Relaxed structures from a DFT study of these cases:
- the reaction O-H* + Hf(NMe2)4 → O-Hf(NMe2)3* + HNMe2 (with further changes of bonds; Hf(NMe2)4 = tetrakis(dimethylamido)hafnium) on TiN(111), with a full layer of O in the places of the next N, and H on one O in three
- tetrakis(dimethylamido)hafnium adsorbed on TiN(111), with a full layer of O in the places of the next N, and H on one O in three

They can include metastable forms and reference structures, such as a clean host or a free molecule. Learned potentials proposed many of the starting structures, and made any amorphous part.

A slab (C8H28HfN40O24Ti48), relaxed in r2SCAN+rVV10 with the first 48 atoms held:
149
Lattice="10.3475 0 0 -5.1737 8.9612 0 0 0 32.5" pbc="T T F"
O 1.725 0 6
O 6.898 0 6
O -0.862 1.494 6
O 4.312 1.494 6
O 1.725 2.987 6
O 6.898 2.987 6
O -0.862 4.481 6
O 4.312 4.481 6
O -3.449 5.974 6
O 1.725 5.974 6
O -0.862 7.468 6
O 4.312 7.468 6
Ti 3.449 0 6.95
Ti 8.623 0 6.95
Ti 0.862 1.494 6.95
Ti 6.036 1.494 6.95
Ti -1.725 2.987 6.95
Ti 3.449 2.987 6.95
Ti 0.862 4.481 6.95
Ti 6.036 4.481 6.95
Ti -1.725 5.974 6.95
Ti 3.449 5.974 6.95
Ti -4.312 7.468 6.95
Ti 0.862 7.468 6.95
N 0 0 8.17
N 5.174 0 8.17
N 2.587 1.494 8.17
N 7.761 1.494 8.17
N 0 2.987 8.17
N 5.174 2.987 8.17
N -2.587 4.481 8.17
N 2.587 4.481 8.17
N 0 5.974 8.17
N 5.174 5.974 8.17
N -2.587 7.468 8.17
N 2.587 7.468 8.17
Ti 1.725 0 9.389
Ti 6.898 0 9.389
Ti -0.862 1.494 9.389
Ti 4.312 1.494 9.389
Ti 1.725 2.987 9.389
Ti 6.898 2.987 9.389
Ti -0.862 4.481 9.389
Ti 4.312 4.481 9.389
Ti -3.449 5.974 9.389
Ti 1.725 5.974 9.389
Ti -0.862 7.468 9.389
Ti 4.312 7.468 9.389
N 0.862 1.494 10.612
N 6.033 1.498 10.614
N -1.719 2.986 10.613
N 3.455 2.987 10.614
N 0.861 4.474 10.613
N 6.036 4.48 10.611
N -1.726 5.975 10.61
N 3.445 5.978 10.613
N -4.31 7.467 10.61
N 0.863 7.467 10.612
N -1.726 8.959 10.61
N 3.445 8.957 10.613
Ti 5.176 0.003 11.832
Ti 2.589 1.496 11.834
Ti 7.758 1.494 11.839
Ti 2.588 4.479 11.841
Ti 7.764 4.471 11.831
Ti 0.001 5.967 11.83
Ti 5.164 5.972 11.831
Ti -2.587 7.468 11.849
Ti 5.168 8.958 11.83
Ti 0.007 2.98 11.851
Ti 5.181 3 11.85
Ti 2.577 7.469 11.85
N -0.859 1.507 13.068
N 4.308 1.49 13.074
N 1.711 2.988 13.069
N 6.884 2.985 13.067
N -0.861 4.477 13.072
N 4.316 4.464 13.069
N -3.447 5.978 13.051
N 1.733 5.984 13.067
N -0.871 7.469 13.054
N 4.308 7.468 13.071
N 1.735 8.949 13.066
N -3.442 8.954 13.055
Ti 8.669 0.072 14.247
Ti 0.905 1.42 14.237
Ti 6.072 1.419 14.235
Ti 3.363 2.98 14.248
Ti 8.535 2.998 14.248
Ti 6.076 4.55 14.233
Ti 0.902 4.554 14.244
Ti 3.501 5.903 14.243
Ti 0.779 7.468 14.234
Ti 3.447 -0.001 14.293
Ti -1.714 5.961 14.266
Ti 6.019 7.474 14.264
O 5.171 0 15.274
O 2.587 1.486 15.287
O 7.756 1.492 15.281
O -2.584 4.493 15.292
O 2.586 4.481 15.282
O -0.006 5.979 15.282
O 5.182 5.981 15.288
O -2.592 7.452 15.298
O 5.173 8.959 15.277
O 0.003 2.98 15.376
O 5.176 2.986 15.385
O 2.586 7.463 15.378
H 0.022 2.923 16.335
H 5.188 2.976 16.346
H 2.551 7.444 16.338
H -3.04 6.786 16.812
H 4.248 1.056 17.149
H 6.555 0.12 17.272
H -0.444 5.296 17.291
H 5.64 5.162 17.42
H 5.091 7.409 17.455
H -4.04 8.656 17.67
H 7.28 4.582 17.752
N -3.306 6.682 17.821
C 6.525 5.312 18.044
C -4.375 7.685 18.038
H -0.66 3.734 18.102
H 0.94 4.535 18.05
C 4.169 0.779 18.204
C -0.14 4.704 18.17
C 1.181 8.714 18.285
H 3.095 0.62 18.4
H 1.699 7.763 18.441
N -0.238 8.539 18.5
H 4.481 1.622 18.842
H 6.774 0.482 18.995
Hf -1.458 7.069 19.048
H 6.257 5.187 19.096
H 5.725 7.743 19.1
N -0.461 5.376 19.419
H -0.532 3.648 20.628
H 1.032 4.476 20.601
C -0.055 4.639 20.59
N -2.181 7.665 20.827
H 3.775 0.637 21.001
H -3.032 5.746 21.02
H -0.324 5.186 21.495
C -2.999 6.707 21.547
C -2.044 8.911 21.548
H 2.155 0.438 21.698
H -4.035 7.056 21.668
H -1.605 8.75 22.543
H -2.597 6.508 22.55

A slab (C8H28HfN40O24Ti48), relaxed in r2SCAN+rVV10 with the first 48 atoms held:
149
Lattice="10.3475 0 0 -5.1737 8.9612 0 0 0 32.5" pbc="T T F"
O 1.725 0 6
O 6.898 0 6
O -0.862 1.494 6
O 4.312 1.494 6
O 1.725 2.987 6
O 6.898 2.987 6
O -0.862 4.481 6
O 4.312 4.481 6
O -3.449 5.974 6
O 1.725 5.974 6
O -0.862 7.468 6
O 4.312 7.468 6
Ti 3.449 0 6.95
Ti 8.623 0 6.95
Ti 0.862 1.494 6.95
Ti 6.036 1.494 6.95
Ti -1.725 2.987 6.95
Ti 3.449 2.987 6.95
Ti 0.862 4.481 6.95
Ti 6.036 4.481 6.95
Ti -1.725 5.974 6.95
Ti 3.449 5.974 6.95
Ti -4.312 7.468 6.95
Ti 0.862 7.468 6.95
N 0 0 8.17
N 5.174 0 8.17
N 2.587 1.494 8.17
N 7.761 1.494 8.17
N 0 2.987 8.17
N 5.174 2.987 8.17
N -2.587 4.481 8.17
N 2.587 4.481 8.17
N 0 5.974 8.17
N 5.174 5.974 8.17
N -2.587 7.468 8.17
N 2.587 7.468 8.17
Ti 1.725 0 9.389
Ti 6.898 0 9.389
Ti -0.862 1.494 9.389
Ti 4.312 1.494 9.389
Ti 1.725 2.987 9.389
Ti 6.898 2.987 9.389
Ti -0.862 4.481 9.389
Ti 4.312 4.481 9.389
Ti -3.449 5.974 9.389
Ti 1.725 5.974 9.389
Ti -0.862 7.468 9.389
Ti 4.312 7.468 9.389
N 8.624 0 10.611
N 0.864 1.495 10.613
N 6.036 1.492 10.612
N 3.45 2.986 10.613
N 8.622 2.986 10.612
N 0.86 4.479 10.613
N 6.032 4.479 10.612
N -1.729 5.975 10.615
N 3.448 5.977 10.613
N -4.307 7.47 10.616
N 0.864 7.465 10.613
N -1.724 8.956 10.614
Ti 10.345 0 11.838
Ti 2.586 1.483 11.834
Ti 7.757 1.49 11.818
Ti 2.585 4.48 11.825
Ti 7.756 4.476 11.839
Ti -0.008 5.979 11.835
Ti 5.179 5.975 11.833
Ti 0.002 8.958 11.844
Ti -0.008 2.985 11.852
Ti 5.179 2.98 11.851
Ti -2.582 7.466 11.852
Ti 2.592 7.478 11.851
N 4.313 1.502 13.052
N 9.484 1.489 13.059
N 1.725 2.986 13.063
N 6.9 2.987 13.059
N -0.854 4.473 13.054
N 4.31 4.483 13.063
N -3.447 5.981 13.076
N 1.721 5.966 13.064
N -0.875 7.467 13.079
N 4.3 7.462 13.054
N -3.444 8.954 13.079
N 1.726 8.96 13.058
Ti 6.022 1.468 14.214
Ti -1.735 3.005 14.223
Ti -1.692 5.891 14.248
Ti 0.824 7.457 14.245
Ti 5.948 7.479 14.248
Ti 3.477 8.957 14.225
Ti 3.508 0.069 14.255
Ti 0.891 1.474 14.266
Ti 3.418 2.995 14.266
Ti 0.873 4.489 14.291
Ti 6.045 4.518 14.263
Ti 3.458 5.944 14.276
O 5.206 0.01 15.331
O 10.335 0.01 15.304
O 2.588 1.491 15.284
O -0.001 2.975 15.262
O 5.173 2.994 15.261
O 2.584 4.48 15.285
O 7.75 4.462 15.305
O -0.002 5.967 15.283
O 5.171 5.973 15.284
O 2.586 7.462 15.266
O -2.588 7.465 15.389
O 7.761 1.498 15.546
H -2.614 7.443 16.349
H -0.572 2.514 16.599
H 5.502 2.745 16.556
H 2.416 7.859 16.557
H -1.435 4.366 17.337
H 0.49 0.783 17.431
H 4.255 0.953 17.526
H 1.148 6.354 17.543
Hf 7.511 1.34 17.56
N -0.846 2.378 17.616
N 5.666 2.517 17.645
H 3.566 2.564 17.568
H 0.201 7.828 17.568
N 2.29 8.116 17.643
H 6.722 4.329 17.833
H 4.385 7.961 17.795
C 4.353 1.935 17.993
H 4.978 4.478 17.981
H 3.52 6.447 18.006
C 1.08 7.346 17.999
C 0.296 1.591 18.139
C -0.879 3.786 18.078
H 0.141 4.181 18.103
H 1.187 2.225 18.167
C 5.834 3.85 18.25
C 3.495 7.516 18.244
H 0.098 1.186 19.129
H 4.228 1.866 19.075
H -1.34 3.889 19.058
H 0.981 7.253 19.082
H 5.924 3.776 19.336
H 3.506 7.663 19.327
H 5.9 0.467 19.427
N 7.754 1.484 19.631
C 6.579 0.848 20.198
H -0.871 2.446 20.378
C 8.571 1.954 20.722
H 5.988 1.544 20.816
H 1.668 8.948 20.833
H 8.876 1.125 21.382
H 8.024 2.672 21.356

A slab (C8H28HfN40O24Ti48), relaxed in r2SCAN+rVV10 with the first 48 atoms held:
149
Lattice="10.3475 0 0 -5.1737 8.9612 0 0 0 32.5" pbc="T T F"
O 1.725 0 6
O 6.898 0 6
O -0.862 1.494 6
O 4.312 1.494 6
O 1.725 2.987 6
O 6.898 2.987 6
O -0.862 4.481 6
O 4.312 4.481 6
O -3.449 5.974 6
O 1.725 5.974 6
O -0.862 7.468 6
O 4.312 7.468 6
Ti 3.449 0 6.95
Ti 8.623 0 6.95
Ti 0.862 1.494 6.95
Ti 6.036 1.494 6.95
Ti -1.725 2.987 6.95
Ti 3.449 2.987 6.95
Ti 0.862 4.481 6.95
Ti 6.036 4.481 6.95
Ti -1.725 5.974 6.95
Ti 3.449 5.974 6.95
Ti -4.312 7.468 6.95
Ti 0.862 7.468 6.95
N 0 0 8.17
N 5.174 0 8.17
N 2.587 1.494 8.17
N 7.761 1.494 8.17
N 0 2.987 8.17
N 5.174 2.987 8.17
N -2.587 4.481 8.17
N 2.587 4.481 8.17
N 0 5.974 8.17
N 5.174 5.974 8.17
N -2.587 7.468 8.17
N 2.587 7.468 8.17
Ti 1.725 0 9.389
Ti 6.898 0 9.389
Ti -0.862 1.494 9.389
Ti 4.312 1.494 9.389
Ti 1.725 2.987 9.389
Ti 6.898 2.987 9.389
Ti -0.862 4.481 9.389
Ti 4.312 4.481 9.389
Ti -3.449 5.974 9.389
Ti 1.725 5.974 9.389
Ti -0.862 7.468 9.389
Ti 4.312 7.468 9.389
N 0.861 1.496 10.614
N 6.032 1.494 10.615
N -1.721 2.985 10.612
N 3.454 2.99 10.615
N 0.862 4.48 10.612
N 6.038 4.477 10.613
N -1.725 5.975 10.612
N 3.45 5.976 10.613
N -4.31 7.466 10.612
N 0.86 7.467 10.61
N -1.727 8.96 10.611
N 3.446 8.957 10.613
Ti 10.345 0 11.826
Ti 2.594 1.497 11.832
Ti 7.759 1.499 11.833
Ti -2.58 4.476 11.841
Ti 2.585 4.479 11.841
Ti 0 5.97 11.819
Ti 5.171 5.964 11.83
Ti -0.002 8.956 11.836
Ti 0.006 2.998 11.853
Ti 5.18 2.99 11.851
Ti -2.585 7.467 11.854
Ti 2.573 7.464 11.851
N 4.31 1.498 13.075
N 9.482 1.491 13.069
N 1.711 2.984 13.06
N 6.88 2.985 13.073
N -0.863 4.479 13.064
N 4.315 4.471 13.077
N -3.448 5.981 13.053
N 1.728 5.979 13.054
N -0.857 7.466 13.061
N 4.318 7.468 13.064
N -3.447 8.956 13.059
N 1.734 8.953 13.056
Ti 0.889 1.427 14.249
Ti 6.065 1.411 14.244
Ti 8.547 2.978 14.243
Ti 0.896 4.516 14.209
Ti -1.73 5.952 14.226
Ti 0.849 7.484 14.241
Ti 3.452 0.026 14.27
Ti 8.636 0.013 14.29
Ti 3.356 3.002 14.253
Ti 6.088 4.551 14.251
Ti 3.476 5.952 14.251
Ti 6.021 7.468 14.289
O 2.589 1.493 15.278
O 7.759 1.487 15.28
O -0.01 2.981 15.295
O -2.57 4.484 15.303
O 2.566 4.497 15.313
O 5.176 5.973 15.283
O -2.584 7.467 15.255
O 2.589 7.464 15.263
O -0.003 8.949 15.294
O 5.17 8.955 15.282
O 5.172 2.985 15.386
O 0.002 5.97 15.543
H 5.197 2.963 16.346
H -0.003 3.255 16.292
H 2.284 6.999 16.626
H -2.008 7.06 16.62
H -0.849 8.803 17.324
H 7.038 5.556 17.494
H 1.007 1.76 17.558
H 2.13 3.104 17.566
H 3.334 5.024 17.594
Hf 0.157 5.731 17.609
H 4.22 6.54 17.594
N -1.746 6.936 17.636
N 0.105 3.654 17.747
N 2.126 6.755 17.666
H 8.958 2.165 17.792
H 1.317 8.692 17.851
H -2.49 8.89 17.946
C 1.208 2.735 18.02
H -1.988 3.799 17.974
C 3.36 6.023 18.03
C -1.542 8.351 18.037
H 3.055 8.595 18.115
C -2.971 6.321 18.196
C -1.165 3.136 18.254
H -3.758 7.076 18.271
C 2.104 8.088 18.304
H -1.156 8.445 19.048
H 1.357 2.584 19.098
H 3.466 5.969 19.114
H -2.794 5.876 19.174
H -1.153 3.027 19.347
H 1.931 7.993 19.377
H 1.675 4.725 19.557
N -0.038 5.98 19.679
C 1.04 5.224 20.296
H -1.676 7.118 20.374
C -0.794 6.599 20.739
H 1.702 5.868 20.898
H 0.657 4.436 20.963
H -0.19 7.329 21.304
H -1.137 5.849 21.471

A slab (C8H28HfN40O24Ti48), relaxed in r2SCAN+rVV10 with the first 48 atoms held:
149
Lattice="10.3475 0 0 -5.1737 8.9612 0 0 0 32.5" pbc="T T F"
O 1.725 0 6
O 6.898 0 6
O -0.862 1.494 6
O 4.312 1.494 6
O 1.725 2.987 6
O 6.898 2.987 6
O -0.862 4.481 6
O 4.312 4.481 6
O -3.449 5.974 6
O 1.725 5.974 6
O -0.862 7.468 6
O 4.312 7.468 6
Ti 3.449 0 6.95
Ti 8.623 0 6.95
Ti 0.862 1.494 6.95
Ti 6.036 1.494 6.95
Ti -1.725 2.987 6.95
Ti 3.449 2.987 6.95
Ti 0.862 4.481 6.95
Ti 6.036 4.481 6.95
Ti -1.725 5.974 6.95
Ti 3.449 5.974 6.95
Ti -4.312 7.468 6.95
Ti 0.862 7.468 6.95
N 0 0 8.17
N 5.174 0 8.17
N 2.587 1.494 8.17
N 7.761 1.494 8.17
N 0 2.987 8.17
N 5.174 2.987 8.17
N -2.587 4.481 8.17
N 2.587 4.481 8.17
N 0 5.974 8.17
N 5.174 5.974 8.17
N -2.587 7.468 8.17
N 2.587 7.468 8.17
Ti 1.725 0 9.389
Ti 6.898 0 9.389
Ti -0.862 1.494 9.389
Ti 4.312 1.494 9.389
Ti 1.725 2.987 9.389
Ti 6.898 2.987 9.389
Ti -0.862 4.481 9.389
Ti 4.312 4.481 9.389
Ti -3.449 5.974 9.389
Ti 1.725 5.974 9.389
Ti -0.862 7.468 9.389
Ti 4.312 7.468 9.389
N 3.445 -0.001 10.613
N 0.858 1.496 10.612
N 6.035 1.494 10.612
N -1.721 2.989 10.614
N 3.451 2.987 10.612
N 0.862 4.481 10.611
N 6.037 4.477 10.611
N -1.725 5.98 10.616
N 3.45 5.972 10.611
N -4.31 7.464 10.616
N 0.864 7.469 10.612
N 3.449 8.956 10.612
Ti 0.008 0.003 11.834
Ti 2.578 1.496 11.84
Ti 7.764 1.492 11.823
Ti -2.587 4.488 11.832
Ti 2.584 4.477 11.818
Ti -0.001 5.971 11.839
Ti 5.171 5.969 11.838
Ti -0.008 8.953 11.826
Ti 0.007 2.999 11.855
Ti 5.175 2.988 11.855
Ti -2.59 7.477 11.851
Ti 2.591 7.454 11.852
N 6.895 0.006 13.06
N 4.315 1.497 13.051
N 9.485 1.49 13.069
N 1.721 2.987 13.063
N 6.892 2.987 13.059
N -0.856 4.468 13.063
N 4.309 4.485 13.061
N -3.444 5.973 13.079
N 1.727 5.981 13.051
N -0.871 7.467 13.077
N 4.302 7.471 13.056
N -3.442 8.942 13.074
Ti 0.895 1.42 14.236
Ti 3.429 2.978 14.22
Ti 8.545 2.976 14.245
Ti 0.886 4.537 14.211
Ti 3.468 5.966 14.244
Ti 5.948 7.45 14.248
Ti 8.626 0.014 14.286
Ti 3.483 0.081 14.252
Ti 6.047 1.476 14.28
Ti 6.054 4.497 14.281
Ti -1.665 5.901 14.251
Ti 0.829 7.485 14.261
O 5.173 2.979 15.248
O 2.574 7.469 15.248
O 5.171 0.002 15.286
O 2.579 1.515 15.307
O 7.76 1.486 15.282
O 0.001 2.985 15.301
O -2.586 4.479 15.284
O 0.023 5.974 15.308
O 5.168 5.956 15.302
O 5.167 8.957 15.281
O -2.587 7.465 15.387
O 2.59 4.479 15.537
H 0.245 3.108 16.266
H -2.598 7.451 16.347
H 4.525 3.012 16.612
H 2.282 6.849 16.626
H -1.421 3.828 17.483
H 4.491 6.569 17.531
H 3.754 8.156 17.528
H 3.226 1.329 17.623
H -0.567 1.601 17.617
N 4.29 3.139 17.642
Hf 2.398 4.332 17.644
N 2.37 6.57 17.643
H -0.376 5.201 17.729
H 1.153 1.299 17.772
H 6.386 3.045 17.751
N 0.611 3.336 17.82
H 5.734 4.679 17.766
H 0.349 7.107 17.838
H 4.931 1.16 17.999
C 3.689 7.162 17.979
C 0.343 1.934 18.132
C 5.576 3.668 18.144
C -0.562 4.179 18.069
C 4.049 1.784 18.174
C 1.295 7.286 18.349
H 1.491 8.362 18.313
H -0.837 4.196 19.132
H 3.807 7.232 19.057
H 0.21 1.773 19.211
H 3.825 1.835 19.241
H 5.596 3.656 19.232
H 1.238 6.954 19.388
N 2.625 4.452 19.73
H 4.51 5.412 19.824
H 0.812 3.493 20.232
C 3.721 5.042 20.474
C 1.667 3.965 20.706
H 3.379 5.886 21.097
H 4.175 4.313 21.165
H 1.292 4.781 21.345
H 2.127 3.228 21.383

A slab (C8H28HfN40O24Ti48), relaxed in r2SCAN+rVV10 with the first 48 atoms held:
149
Lattice="10.3475 0 0 -5.1737 8.9612 0 0 0 32.5" pbc="T T F"
O 1.725 0 6
O 6.898 0 6
O -0.862 1.494 6
O 4.312 1.494 6
O 1.725 2.987 6
O 6.898 2.987 6
O -0.862 4.481 6
O 4.312 4.481 6
O -3.449 5.974 6
O 1.725 5.974 6
O -0.862 7.468 6
O 4.312 7.468 6
Ti 3.449 0 6.95
Ti 8.623 0 6.95
Ti 0.862 1.494 6.95
Ti 6.036 1.494 6.95
Ti -1.725 2.987 6.95
Ti 3.449 2.987 6.95
Ti 0.862 4.481 6.95
Ti 6.036 4.481 6.95
Ti -1.725 5.974 6.95
Ti 3.449 5.974 6.95
Ti -4.312 7.468 6.95
Ti 0.862 7.468 6.95
N 0 0 8.17
N 5.174 0 8.17
N 2.587 1.494 8.17
N 7.761 1.494 8.17
N 0 2.987 8.17
N 5.174 2.987 8.17
N -2.587 4.481 8.17
N 2.587 4.481 8.17
N 0 5.974 8.17
N 5.174 5.974 8.17
N -2.587 7.468 8.17
N 2.587 7.468 8.17
Ti 1.725 0 9.389
Ti 6.898 0 9.389
Ti -0.862 1.494 9.389
Ti 4.312 1.494 9.389
Ti 1.725 2.987 9.389
Ti 6.898 2.987 9.389
Ti -0.862 4.481 9.389
Ti 4.312 4.481 9.389
Ti -3.449 5.974 9.389
Ti 1.725 5.974 9.389
Ti -0.862 7.468 9.389
Ti 4.312 7.468 9.389
N 0.86 1.497 10.613
N 6.034 1.497 10.611
N -1.721 2.987 10.612
N 3.454 2.987 10.613
N 0.86 4.476 10.611
N 6.034 4.477 10.613
N -1.727 5.977 10.612
N 3.447 5.977 10.612
N -4.308 7.467 10.613
N 0.867 7.467 10.612
N -1.727 8.957 10.611
N 3.447 8.957 10.612
Ti 2.585 1.493 11.832
Ti 7.759 1.492 11.833
Ti 5.175 2.987 11.85
Ti 2.587 4.479 11.834
Ti 7.76 4.479 11.834
Ti -0.001 5.973 11.832
Ti 5.172 5.973 11.835
Ti -2.587 7.467 11.85
Ti 0 8.959 11.83
Ti 5.173 8.96 11.834
Ti 0.001 2.988 11.85
Ti 2.587 7.467 11.851
N -0.858 1.503 13.067
N 4.316 1.503 13.064
N 1.712 2.986 13.067
N 6.885 2.988 13.067
N -0.856 4.468 13.068
N 4.318 4.469 13.069
N -3.444 5.982 13.069
N 1.731 5.982 13.067
N -0.876 7.465 13.064
N 4.298 7.466 13.069
N -3.444 8.949 13.066
N 1.732 8.949 13.064
Ti 3.49 0.067 14.245
Ti 0.902 1.422 14.247
Ti 6.076 1.424 14.241
Ti 3.368 2.987 14.249
Ti 8.54 2.984 14.25
Ti 0.783 7.466 14.239
Ti 5.956 7.466 14.249
Ti 8.663 0.067 14.254
Ti 0.902 4.549 14.251
Ti 6.075 4.549 14.254
Ti -1.684 5.902 14.252
Ti 3.49 5.904 14.254
O 0 -0.001 15.268
O 2.588 1.491 15.264
O 7.758 1.49 15.268
O 2.585 4.478 15.27
O 7.76 4.478 15.27
O 0 5.972 15.266
O 5.174 5.973 15.271
O -0.004 8.958 15.261
O 0 2.984 15.382
O 5.173 2.981 15.383
O -2.583 7.466 15.376
O 2.583 7.468 15.383
H 0.001 2.979 16.345
H 5.178 2.963 16.346
H -2.603 7.5 16.339
H 2.559 7.47 16.347
H 6.042 0.935 17.323
H 0.485 7.417 17.336
H 2.575 0.366 17.56
H -3.97 8.184 17.737
H 0.984 0.93 18.065
C 1.707 0.105 18.17
C 6.121 0.892 18.417
C 0.642 7.479 18.421
H 1.715 7.315 18.628
H 7.195 0.801 18.654
H 5.77 1.84 18.835
H 0.102 6.641 18.873
N 0.184 8.745 18.956
N -3.087 8.846 19.545
H 5.612 7.588 19.992
H -2.006 6.073 20.244
H 0.19 0.338 20.377
C -4.233 8.495 20.363
Hf -1.24 8.886 20.406
H 2.385 2.696 21.102
H 3.809 3.752 21.081
H -0.783 5.264 21.24
C -1.59 6.013 21.256
N 4.2 1.694 21.356
H -3.93 8.305 21.398
H 6.055 2.717 21.472
C 3.368 2.858 21.548
H 6.145 0.971 21.726
N -1.122 7.31 21.7
C 5.527 1.86 21.916
H -2.386 5.622 21.909
H 3.226 3.087 22.614
H 5.502 2.013 23.005
C -0.623 7.266 23.055
H 0.228 6.574 23.156
H -0.289 8.255 23.376
H -1.396 6.93 23.763

A slab (C8H28HfN40O24Ti48), relaxed in r2SCAN+rVV10 with the first 48 atoms held:
149
Lattice="10.3475 0 0 -5.1737 8.9612 0 0 0 32.5" pbc="T T F"
O 1.725 0 6
O 6.898 0 6
O -0.862 1.494 6
O 4.312 1.494 6
O 1.725 2.987 6
O 6.898 2.987 6
O -0.862 4.481 6
O 4.312 4.481 6
O -3.449 5.974 6
O 1.725 5.974 6
O -0.862 7.468 6
O 4.312 7.468 6
Ti 3.449 0 6.95
Ti 8.623 0 6.95
Ti 0.862 1.494 6.95
Ti 6.036 1.494 6.95
Ti -1.725 2.987 6.95
Ti 3.449 2.987 6.95
Ti 0.862 4.481 6.95
Ti 6.036 4.481 6.95
Ti -1.725 5.974 6.95
Ti 3.449 5.974 6.95
Ti -4.312 7.468 6.95
Ti 0.862 7.468 6.95
N 0 0 8.17
N 5.174 0 8.17
N 2.587 1.494 8.17
N 7.761 1.494 8.17
N 0 2.987 8.17
N 5.174 2.987 8.17
N -2.587 4.481 8.17
N 2.587 4.481 8.17
N 0 5.974 8.17
N 5.174 5.974 8.17
N -2.587 7.468 8.17
N 2.587 7.468 8.17
Ti 1.725 0 9.389
Ti 6.898 0 9.389
Ti -0.862 1.494 9.389
Ti 4.312 1.494 9.389
Ti 1.725 2.987 9.389
Ti 6.898 2.987 9.389
Ti -0.862 4.481 9.389
Ti 4.312 4.481 9.389
Ti -3.449 5.974 9.389
Ti 1.725 5.974 9.389
Ti -0.862 7.468 9.389
Ti 4.312 7.468 9.389
N 0.857 1.497 10.616
N 6.036 1.494 10.612
N -1.722 2.991 10.613
N 3.45 2.985 10.612
N 0.864 4.478 10.615
N 6.035 4.478 10.612
N -1.726 5.978 10.612
N 3.45 5.972 10.61
N -4.312 7.467 10.612
N 0.866 7.466 10.612
N -1.728 8.958 10.614
N 3.447 8.96 10.611
Ti 2.578 1.497 11.832
Ti 7.769 1.496 11.825
Ti -2.587 4.486 11.84
Ti 2.591 4.479 11.838
Ti -0.008 5.969 11.832
Ti 5.176 5.973 11.819
Ti 2.597 7.457 11.85
Ti -5.171 8.959 11.838
Ti -0.003 8.957 11.824
Ti -0.005 2.993 11.852
Ti 5.172 2.986 11.856
Ti -2.601 7.468 11.853
N 6.892 0.005 13.059
N -0.859 1.5 13.075
N 4.312 1.497 13.059
N 1.72 2.982 13.078
N 6.891 2.984 13.052
N -0.851 4.462 13.074
N 4.307 4.486 13.062
N -3.45 5.974 13.064
N 1.724 5.983 13.056
N -0.861 7.465 13.07
N 4.303 7.467 13.051
N -3.442 8.948 13.062
Ti 3.495 0.062 14.249
Ti 0.919 4.546 14.248
Ti 6.052 4.487 14.225
Ti -1.681 5.906 14.233
Ti 3.443 5.954 14.247
Ti 5.974 7.475 14.21
Ti 8.623 0.035 14.252
Ti 0.894 1.404 14.251
Ti 6.044 1.475 14.282
Ti 3.421 2.98 14.273
Ti 8.531 2.996 14.253
Ti 0.846 7.469 14.288
O 2.591 7.478 15.243
O 2.584 1.491 15.283
O 7.759 1.491 15.285
O 5.175 2.98 15.25
O 2.598 4.481 15.301
O 7.742 4.491 15.307
O 0.003 5.976 15.279
O -2.586 7.459 15.299
O 5.165 8.938 15.307
O 0.003 8.955 15.282
O -0.001 2.984 15.386
O 5.167 5.976 15.536
H 0.008 2.992 16.346
H -2.801 7.29 16.265
H 5.362 3.574 16.62
H 3.346 7.536 16.607
H -1.123 6.545 17.509
H 1.517 0.128 17.643
H 3.916 2.282 17.566
H 3.188 3.875 17.628
N 5.309 3.859 17.644
H 2.065 5.861 17.616
Hf 5.378 6.097 17.642
N 3.542 7.376 17.63
H 9.81 0.205 17.743
H 7.332 3.304 17.74
H 1.444 7.503 17.711
H -1.938 8.758 17.657
H -2.172 5.179 17.803
N -3.156 7.047 17.817
C 4.004 3.27 18.029
H 8.089 0.384 18.052
C -1.985 6.213 18.102
C 2.235 6.838 18.072
C -2.895 8.458 18.103
C 3.782 8.701 18.232
H 6.205 2.052 18.254
C 6.411 3.127 18.295
H 3.93 3.183 19.111
H -1.716 6.235 19.167
H 2.197 6.775 19.157
H -2.853 8.661 19.181
H 6.517 3.444 19.334
H 3.962 8.595 19.304
N 5.139 5.995 19.727
H 3.243 5.055 19.815
H -3.386 6.935 20.233
C 4.024 5.438 20.468
C 6.088 6.497 20.705
H 4.346 4.61 21.122
H 3.565 6.192 21.129
H 5.63 7.266 21.349
H 6.433 5.695 21.378
